Relaxed structures from a DFT study of these cases:
- the reaction AlCl3* + pyridine(g) → AlCl3(py)* (py = pyridine) at a top Al atom (originally bonded to 3 O) on bare α-Al2O3(0001)
- the reaction AlCl3(py)* + 3 H* (on O) → Al vacancy holding 3 H + AlCl3(py)(g) (py = pyridine) at a top Al atom (originally bonded to 3 O) on bare α-Al2O3(0001)
- the reaction Al* + 3 HCl(g) + pyridine(g) → Al vacancy holding 3 H + AlCl3(py)(g) (py = pyridine) at a top Al atom (originally bonded to 3 O) on bare α-Al2O3(0001)
- the etch reaction 1/2 Al2O3(s) + 3 HCl(g) + pyridine(g) → AlCl3(py)(g) + 1.5 H2O(g) (py = pyridine) of bulk Al2O3 (R-3c)
- a top Al atom (originally bonded to 3 O) carrying 3 Cl (the surface has 3 H on its O atoms) on bare α-Al2O3(0001)
- a top Al atom (originally bonded to 3 O) carrying 3 Cl and 1 py (the surface has 3 H on its O atoms; py = pyridine) on bare α-Al2O3(0001)

They can include metastable forms and reference structures, such as a clean host or a free molecule. Learned potentials proposed many of the starting structures, and made any amorphous part.

A slab (Al56C5Cl3H8NO84), relaxed in r2SCAN+rVV10 with the first 35 atoms held:
157
Lattice="12.5758 0 0 -6.2879 10.891 0 0 0 27.5" pbc="T T F"
Al 0.001 0 6
Al 8.085 1.556 6
Al 3.594 3.112 6
Al -0.897 4.668 6
Al 7.187 6.224 6
Al 2.696 7.78 6
Al -1.796 9.335 6
O 11.002 0.59 6.137
O 1.299 1.069 6.137
O 3.871 1.453 6.137
O 6.511 2.146 6.137
O 9.383 2.625 6.137
O -0.621 3.009 6.137
O 2.019 3.702 6.137
O 4.892 4.181 6.137
O 7.464 4.565 6.137
O -2.472 5.258 6.137
O 0.401 5.737 6.137
O 2.972 6.121 6.137
O 5.612 6.814 6.137
O -4.091 7.293 6.137
O -1.519 7.677 6.137
O 1.121 8.369 6.137
O 3.994 8.848 6.137
O 6.565 9.233 6.137
O -3.37 9.925 6.137
O -0.498 10.404 6.137
O 2.074 10.789 6.137
Al 5.391 1.038 7.002
Al 0.899 2.594 7.002
Al 8.984 4.149 7.002
Al 4.492 5.705 7.002
Al 0.001 7.261 7.002
Al -4.491 8.817 7.002
Al 3.594 10.373 7.002
Al 2.696 0.515 7.281
Al 10.779 2.074 7.285
Al 6.294 3.632 7.284
Al 1.796 5.189 7.281
Al -2.696 6.741 7.28
Al 5.389 8.299 7.284
Al 0.9 9.856 7.282
O 4.272 0.07 8.282
O 6.791 0.567 8.287
O 9.597 0.931 8.278
O -0.209 1.618 8.287
O 2.296 2.119 8.285
O 5.106 2.49 8.278
O 7.868 3.176 8.284
O 10.38 3.67 8.275
O 0.62 4.045 8.293
O 3.383 4.725 8.285
O 5.889 5.221 8.287
O 8.698 5.603 8.28
O -1.115 6.284 8.271
O 1.401 6.782 8.275
O 4.2 7.152 8.282
O 6.975 7.847 8.273
O -3.088 8.341 8.272
O -0.287 8.708 8.27
O 2.477 9.396 8.274
O 4.999 9.896 8.282
O -4.779 10.273 8.28
Al 3.599 3.103 9.114
Al 0.006 0 9.178
Al 8.09 1.56 9.178
Al -0.911 4.667 9.163
Al 7.189 6.228 9.168
Al 2.69 7.78 9.168
Al -1.793 9.338 9.162
Al 5.405 1.027 9.621
Al 0.887 2.601 9.611
Al 8.985 4.146 9.619
Al 4.501 5.717 9.618
Al -0.007 7.268 9.57
Al -4.492 8.808 9.571
Al 3.59 10.37 9.58
O 5.813 6.713 10.441
O -0.681 10.274 10.436
O 8.37 0.106 10.468
O 11.188 0.481 10.472
O 1.139 0.998 10.5
O 3.867 1.681 10.469
O 6.662 2.068 10.495
O 9.182 2.514 10.469
O -0.641 3.223 10.455
O 2.229 3.618 10.506
O 4.729 4.063 10.511
O 7.479 4.798 10.47
O -2.289 5.141 10.47
O 0.193 5.648 10.455
O 2.96 6.283 10.47
O 8.306 7.196 10.471
O -1.515 7.871 10.465
O 1.293 8.237 10.474
O 3.804 8.747 10.451
O 6.594 9.446 10.491
O -3.21 9.799 10.462
Al 2.725 0.5 11.447
Al 10.759 2.064 11.431
Al 6.345 3.694 11.425
Al 1.722 5.198 11.398
Al -2.693 6.721 11.435
Al 5.382 8.284 11.462
Al 0.894 9.863 11.465
Al 3.645 3.112 11.629
Al -0.939 4.657 11.75
Al 2.709 7.747 11.743
Al -1.792 9.319 11.735
Al 0.002 0.034 11.772
Al 8.069 1.569 11.771
Al 7.149 6.211 11.756
O 4.229 7.316 12.516
O -2.193 10.855 12.529
O 6.942 0.451 12.576
O 9.604 1.131 12.622
O -0.394 1.565 12.632
O 7.622 3.091 12.634
O 10.489 3.542 12.584
O 0.624 4.229 12.556
O 6.01 5.106 12.601
O 8.704 5.752 12.579
O -1.296 6.186 12.628
O 1.591 6.616 12.608
O 6.795 7.746 12.624
O -2.93 8.206 12.608
O -0.276 8.905 12.613
O 2.294 9.277 12.607
O 5.166 9.79 12.608
O -4.755 10.523 12.629
O 2.52 2.113 12.732
H 8.334 3.748 12.728
Al -4.497 8.848 12.685
Al 0.019 7.247 12.763
Al 3.581 10.355 12.776
O 4.943 2.519 12.933
O 3.385 4.49 12.976
Al 0.867 2.618 13.081
Al 5.41 0.803 13.26
Al 4.577 5.829 13.295
H 10.58 3.246 13.49
H 8.882 6.022 13.482
Al 3.566 3.033 14.053
H 6.333 3.448 14.45
Cl 1.52 2.853 15.255
Cl 5.231 0.37 15.368
Cl 4.594 6.358 15.388
C 5.978 3.484 15.472
N 4.651 3.328 15.666
H 7.906 3.8 16.305
C 6.852 3.684 16.521
C 4.178 3.382 16.922
H 3.113 3.263 17.045
C 6.363 3.728 17.814
C 4.998 3.576 18.013
H 7.029 3.881 18.654
H 4.563 3.607 19.002

A slab (Al56C5Cl3H8NO84), relaxed in r2SCAN+rVV10 with the first 35 atoms held:
157
Lattice="12.5758 0 0 -6.2879 10.891 0 0 0 27.5" pbc="T T F"
Al 0.001 0 6
Al 8.085 1.556 6
Al 3.594 3.112 6
Al -0.897 4.668 6
Al 7.187 6.224 6
Al 2.696 7.78 6
Al -1.796 9.335 6
O 11.002 0.59 6.137
O 1.299 1.069 6.137
O 3.871 1.453 6.137
O 6.511 2.146 6.137
O 9.383 2.625 6.137
O -0.621 3.009 6.137
O 2.019 3.702 6.137
O 4.892 4.181 6.137
O 7.464 4.565 6.137
O -2.472 5.258 6.137
O 0.401 5.737 6.137
O 2.972 6.121 6.137
O 5.612 6.814 6.137
O -4.091 7.293 6.137
O -1.519 7.677 6.137
O 1.121 8.369 6.137
O 3.994 8.848 6.137
O 6.565 9.233 6.137
O -3.37 9.925 6.137
O -0.498 10.404 6.137
O 2.074 10.789 6.137
Al 5.391 1.038 7.002
Al 0.899 2.594 7.002
Al 8.984 4.149 7.002
Al 4.492 5.705 7.002
Al 0.001 7.261 7.002
Al -4.491 8.817 7.002
Al 3.594 10.373 7.002
Al 2.696 0.515 7.281
Al 10.779 2.074 7.285
Al 6.294 3.632 7.284
Al 1.796 5.189 7.281
Al -2.696 6.741 7.28
Al 5.389 8.299 7.284
Al 0.9 9.856 7.282
O 4.272 0.07 8.282
O 6.791 0.566 8.287
O 9.597 0.931 8.278
O -0.209 1.618 8.287
O 2.296 2.119 8.285
O 5.106 2.49 8.278
O 7.868 3.176 8.284
O 10.381 3.67 8.275
O 0.62 4.045 8.293
O 3.383 4.725 8.285
O 5.889 5.221 8.287
O 8.697 5.603 8.28
O -1.115 6.284 8.27
O 1.401 6.782 8.274
O 4.2 7.152 8.282
O 6.975 7.847 8.273
O -3.088 8.341 8.272
O -0.287 8.708 8.27
O 2.477 9.396 8.274
O 4.999 9.895 8.282
O -4.779 10.273 8.28
Al 3.599 3.103 9.114
Al 0.006 -0.001 9.178
Al 8.09 1.56 9.178
Al -0.911 4.667 9.163
Al 7.189 6.228 9.168
Al 2.69 7.78 9.168
Al -1.793 9.338 9.162
Al 5.405 1.027 9.621
Al 0.887 2.601 9.611
Al 8.985 4.146 9.618
Al 4.5 5.717 9.618
Al -0.007 7.268 9.57
Al -4.492 8.808 9.571
Al 3.59 10.37 9.58
O 5.813 6.713 10.441
O -0.681 10.274 10.437
O 8.37 0.106 10.468
O 11.188 0.481 10.472
O 1.139 0.998 10.501
O 3.868 1.681 10.47
O 6.662 2.068 10.495
O 9.182 2.514 10.469
O -0.641 3.223 10.455
O 2.229 3.618 10.506
O 4.729 4.063 10.511
O 7.479 4.798 10.47
O -2.289 5.141 10.47
O 0.193 5.648 10.455
O 2.959 6.283 10.47
O 8.305 7.196 10.471
O -1.515 7.871 10.464
O 1.293 8.237 10.474
O 3.804 8.747 10.451
O 6.594 9.446 10.491
O -3.21 9.799 10.462
Al 2.725 0.5 11.448
Al 10.759 2.064 11.431
Al 6.345 3.694 11.425
Al 1.722 5.198 11.398
Al -2.693 6.721 11.434
Al 5.382 8.284 11.462
Al 0.894 9.863 11.465
Al 3.645 3.112 11.63
Al -0.939 4.657 11.75
Al 2.709 7.747 11.744
Al -1.792 9.319 11.736
Al 0.002 0.034 11.772
Al 8.069 1.569 11.771
Al 7.149 6.211 11.756
O 4.229 7.316 12.516
O -2.193 10.855 12.531
O 6.942 0.451 12.575
O 9.604 1.131 12.622
O -0.394 1.565 12.632
O 7.622 3.091 12.634
O 10.489 3.542 12.584
O 0.624 4.229 12.556
O 6.01 5.106 12.601
O 8.704 5.752 12.579
O -1.296 6.187 12.628
O 1.591 6.616 12.608
O 6.795 7.746 12.624
O -2.931 8.205 12.606
O -0.276 8.904 12.613
O 2.293 9.277 12.607
O 5.166 9.79 12.608
O -4.755 10.523 12.629
O 2.52 2.114 12.733
H 8.334 3.747 12.728
Al -4.497 8.848 12.686
Al 0.019 7.247 12.764
Al 3.581 10.355 12.776
O 4.943 2.519 12.934
O 3.385 4.491 12.976
Al 0.867 2.618 13.081
Al 5.411 0.803 13.261
Al 4.577 5.829 13.295
H 10.58 3.246 13.49
H 8.883 6.021 13.481
Al 3.565 3.034 14.053
H 6.33 3.455 14.449
Cl 1.518 2.856 15.255
Cl 5.245 0.373 15.371
Cl 4.593 6.355 15.389
C 5.976 3.486 15.472
N 4.65 3.326 15.667
H 7.904 3.802 16.305
C 6.851 3.682 16.521
C 4.178 3.372 16.923
H 3.113 3.249 17.047
C 6.363 3.719 17.815
C 4.999 3.562 18.014
H 7.029 3.868 18.655
H 4.564 3.587 19.004

A slab (Al56C5Cl3H8NO84), relaxed in r2SCAN+rVV10 with the first 35 atoms held:
157
Lattice="12.5758 0 0 -6.2879 10.891 0 0 0 27.5" pbc="T T F"
Al 0.001 0 6
Al 8.085 1.556 6
Al 3.594 3.112 6
Al -0.897 4.668 6
Al 7.187 6.224 6
Al 2.696 7.78 6
Al -1.796 9.335 6
O 11.002 0.59 6.137
O 1.299 1.069 6.137
O 3.871 1.453 6.137
O 6.511 2.146 6.137
O 9.383 2.625 6.137
O -0.621 3.009 6.137
O 2.019 3.702 6.137
O 4.892 4.181 6.137
O 7.464 4.565 6.137
O -2.472 5.258 6.137
O 0.401 5.737 6.137
O 2.972 6.121 6.137
O 5.612 6.814 6.137
O -4.091 7.293 6.137
O -1.519 7.677 6.137
O 1.121 8.369 6.137
O 3.994 8.848 6.137
O 6.565 9.233 6.137
O -3.37 9.925 6.137
O -0.498 10.404 6.137
O 2.074 10.789 6.137
Al 5.391 1.038 7.002
Al 0.899 2.594 7.002
Al 8.984 4.149 7.002
Al 4.492 5.705 7.002
Al 0.001 7.261 7.002
Al -4.491 8.817 7.002
Al 3.594 10.373 7.002
Al 2.695 0.515 7.282
Al 10.78 2.073 7.286
Al 6.293 3.63 7.284
Al 1.797 5.189 7.28
Al -2.695 6.741 7.278
Al 5.389 8.3 7.284
Al 0.9 9.856 7.283
O 4.269 0.069 8.284
O 6.789 0.567 8.286
O 9.596 0.935 8.28
O -0.21 1.618 8.284
O 2.296 2.117 8.284
O 5.102 2.49 8.282
O 7.868 3.176 8.287
O 10.38 3.669 8.276
O 0.622 4.045 8.287
O 3.385 4.726 8.285
O 5.89 5.218 8.289
O 8.696 5.603 8.278
O -1.113 6.285 8.267
O 1.404 6.785 8.273
O 4.203 7.152 8.282
O 6.975 7.845 8.274
O -3.09 8.34 8.275
O -0.287 8.709 8.268
O 2.478 9.399 8.274
O 5 9.896 8.283
O -4.781 10.27 8.281
Al 3.593 3.104 9.12
Al 0.004 0.003 9.181
Al 8.088 1.558 9.181
Al -0.905 4.664 9.155
Al 7.189 6.227 9.164
Al 2.693 7.784 9.168
Al -1.794 9.337 9.163
Al 5.398 1.024 9.623
Al 0.888 2.597 9.614
Al 8.993 4.143 9.613
Al 4.499 5.718 9.615
Al -0.001 7.271 9.567
Al -4.494 8.808 9.57
Al 3.592 10.375 9.587
O -0.633 3.227 10.449
O 0.206 5.65 10.443
O 5.817 6.707 10.441
O -0.688 10.273 10.438
O 8.364 0.11 10.464
O 11.182 0.485 10.476
O 1.137 0.99 10.493
O 3.865 1.675 10.482
O 6.658 2.071 10.49
O 9.174 2.528 10.493
O 2.235 3.616 10.497
O 4.721 4.059 10.514
O 7.487 4.795 10.474
O -2.286 5.15 10.457
O 2.965 6.286 10.469
O 8.308 7.188 10.478
O -1.514 7.875 10.455
O 1.295 8.241 10.473
O 3.806 8.745 10.451
O 6.594 9.438 10.496
O -3.217 9.794 10.471
Al 6.33 3.695 11.388
Al 1.74 5.201 11.396
Al -2.676 6.723 11.411
Al 2.713 0.5 11.461
Al 10.751 2.086 11.479
Al 5.382 8.28 11.467
Al 0.89 9.863 11.465
Al 3.631 3.101 11.645
Al -0.895 4.665 11.725
Al 2.713 7.754 11.746
Al -1.796 9.317 11.739
Al -0.008 0.038 11.768
Al 8.059 1.565 11.775
Al 7.156 6.203 11.75
O 0.651 4.24 12.54
O 4.233 7.31 12.519
O -2.207 10.843 12.547
O 6.922 0.448 12.563
O 9.584 1.136 12.626
O -0.404 1.564 12.616
O -1.983 3.563 12.633
O 6.017 5.097 12.594
O 8.72 5.698 12.611
O -1.289 6.193 12.602
O 1.597 6.623 12.607
O 6.805 7.729 12.628
O -2.941 8.184 12.598
O -0.28 8.901 12.612
O 2.296 9.284 12.606
O 5.162 9.787 12.609
O -4.767 10.521 12.63
O 2.476 2.118 12.741
O 7.525 3.052 12.653
H 9.773 4.057 12.736
Al -4.5 8.849 12.663
Al 0.025 7.248 12.778
Al 3.581 10.366 12.79
O 4.89 2.497 12.974
H 8.042 3.794 12.979
O 3.379 4.493 12.974
Al 0.819 2.636 13.107
Al 5.399 0.794 13.278
Al 4.582 5.819 13.293
H 8.888 6.091 13.473
Al 3.512 3.033 14.065
H 6.261 3.395 14.505
Cl 1.468 2.884 15.263
Cl 5.316 0.325 15.384
Cl 4.624 6.32 15.39
C 5.904 3.432 15.526
N 4.575 3.289 15.703
H 7.83 3.712 16.382
C 6.772 3.615 16.582
C 4.089 3.346 16.955
H 3.023 3.239 17.069
C 6.269 3.665 17.87
C 4.9 3.533 18.054
H 6.928 3.805 18.717
H 4.454 3.572 19.037

A slab (Al56C5Cl3H8NO84), relaxed in r2SCAN+rVV10 with the first 35 atoms held:
157
Lattice="12.5758 0 0 -6.2879 10.891 0 0 0 27.5" pbc="T T F"
Al 0.001 0 6
Al 8.085 1.556 6
Al 3.594 3.112 6
Al -0.897 4.668 6
Al 7.187 6.224 6
Al 2.696 7.78 6
Al -1.796 9.335 6
O 11.002 0.59 6.137
O 1.299 1.069 6.137
O 3.871 1.453 6.137
O 6.511 2.146 6.137
O 9.383 2.625 6.137
O -0.621 3.009 6.137
O 2.019 3.702 6.137
O 4.892 4.181 6.137
O 7.464 4.565 6.137
O -2.472 5.258 6.137
O 0.401 5.737 6.137
O 2.972 6.121 6.137
O 5.612 6.814 6.137
O -4.091 7.293 6.137
O -1.519 7.677 6.137
O 1.121 8.369 6.137
O 3.994 8.848 6.137
O 6.565 9.233 6.137
O -3.37 9.925 6.137
O -0.498 10.404 6.137
O 2.074 10.789 6.137
Al 5.391 1.038 7.002
Al 0.899 2.594 7.002
Al 8.984 4.149 7.002
Al 4.492 5.705 7.002
Al 0.001 7.261 7.002
Al -4.491 8.817 7.002
Al 3.594 10.373 7.002
Al 2.695 0.52 7.284
Al 10.781 2.074 7.283
Al 6.286 3.627 7.283
Al 1.799 5.186 7.285
Al -2.692 6.741 7.277
Al 5.387 8.3 7.282
Al 0.899 9.855 7.284
O 4.265 0.065 8.29
O 6.788 0.563 8.281
O 9.593 0.935 8.279
O -0.218 1.62 8.28
O 2.301 2.108 8.287
O 5.094 2.485 8.283
O 7.87 3.18 8.282
O 10.386 3.672 8.28
O 0.616 4.045 8.28
O 3.387 4.728 8.291
O 5.892 5.22 8.287
O 8.702 5.609 8.274
O -1.107 6.284 8.275
O 1.404 6.786 8.276
O 4.207 7.159 8.276
O 6.975 7.846 8.274
O -3.09 8.34 8.279
O -0.287 8.708 8.269
O 2.479 9.399 8.28
O 4.998 9.898 8.287
O -4.785 10.265 8.281
Al 7.187 6.232 9.15
Al -0.002 0.009 9.181
Al 8.084 1.56 9.168
Al 3.586 3.103 9.182
Al -0.888 4.667 9.168
Al 2.697 7.779 9.174
Al -1.788 9.332 9.166
Al 5.382 1.026 9.616
Al 0.896 2.594 9.601
Al 9.014 4.148 9.596
Al 4.484 5.71 9.604
Al 0.013 7.259 9.575
Al -4.498 8.819 9.562
Al 3.584 10.377 9.585
O 7.507 4.816 10.443
O 5.801 6.705 10.447
O -0.697 10.276 10.441
O 8.353 0.116 10.47
O 11.161 0.483 10.487
O 1.102 0.966 10.468
O 3.905 1.679 10.539
O 6.661 2.068 10.461
O 9.174 2.533 10.48
O -0.621 3.222 10.473
O 2.206 3.587 10.465
O 4.724 4.034 10.496
O -2.279 5.153 10.458
O 0.226 5.645 10.48
O 2.971 6.334 10.455
O 8.303 7.202 10.485
O -1.506 7.873 10.461
O 1.284 8.258 10.479
O 3.802 8.761 10.471
O 6.586 9.42 10.505
O -3.228 9.792 10.488
Al 6.347 3.71 11.282
Al -2.67 6.723 11.401
Al 2.689 0.524 11.49
Al 10.735 2.097 11.482
Al 1.825 5.178 11.471
Al 5.37 8.285 11.48
Al 0.869 9.873 11.466
Al -0.88 4.673 11.743
Al 7.152 6.211 11.732
Al -1.809 9.326 11.743
Al 12.554 0.028 11.768
Al 8.047 1.566 11.754
Al 3.587 3.087 11.793
Al 2.692 7.78 11.753
O 6.011 5.079 12.542
O 6.885 0.48 12.564
O 9.562 1.156 12.629
O -0.43 1.555 12.633
O 2.423 2.002 12.604
O 7.513 3.07 12.583
O -2.004 3.578 12.632
O 0.629 4.252 12.625
O 3.229 4.634 12.581
O 8.704 5.693 12.612
O -1.309 6.195 12.613
O 1.58 6.666 12.623
O 4.215 7.352 12.586
O 6.792 7.713 12.635
O -2.944 8.175 12.597
Al -4.51 8.833 12.574
O -0.296 8.92 12.625
O 2.275 9.315 12.61
O 5.15 9.789 12.619
O -4.792 10.494 12.625
O -2.215 10.841 12.57
H 9.766 4.101 12.702
Al 0.004 7.259 12.736
H 8.082 3.8 12.84
Al 3.573 10.386 12.751
Al 0.876 2.602 12.887
Al 4.478 5.729 13.036
O 4.891 2.591 13.22
Al 5.359 0.837 13.254
H 8.893 6.139 13.444
H 7.027 4.412 14.443
Al 4.575 3.066 14.898
Cl 4.417 5.422 15.238
Cl 5.264 0.536 15.418
C 7.243 3.964 15.405
H 9.287 4.578 15.508
Cl 2.697 2.691 15.846
N 6.228 3.286 15.97
C 8.476 4.075 16.02
C 6.388 2.765 17.197
C 8.648 3.526 17.281
H 5.539 2.233 17.605
H 9.603 3.6 17.786
C 7.576 2.884 17.889
H 7.66 2.458 18.879

A molecule (AlC5Cl3H5N), relaxed in r2SCAN+rVV10:
15
AlC5Cl3H5N
Al 2.187 -1.188 0.324
Cl 3.58 0.402 0.32
Cl 2.253 -2.394 -1.411
Cl 2 -2.235 2.153
N 0.458 -0.254 0.122
C 0.336 0.624 -0.888
C -0.846 1.294 -1.134
C -1.938 1.05 -0.312
C -1.809 0.143 0.73
C -0.596 -0.492 0.919
H 1.221 0.778 -1.493
H -0.903 1.993 -1.956
H -2.877 1.561 -0.481
H -2.634 -0.076 1.393
H -0.43 -1.207 1.714
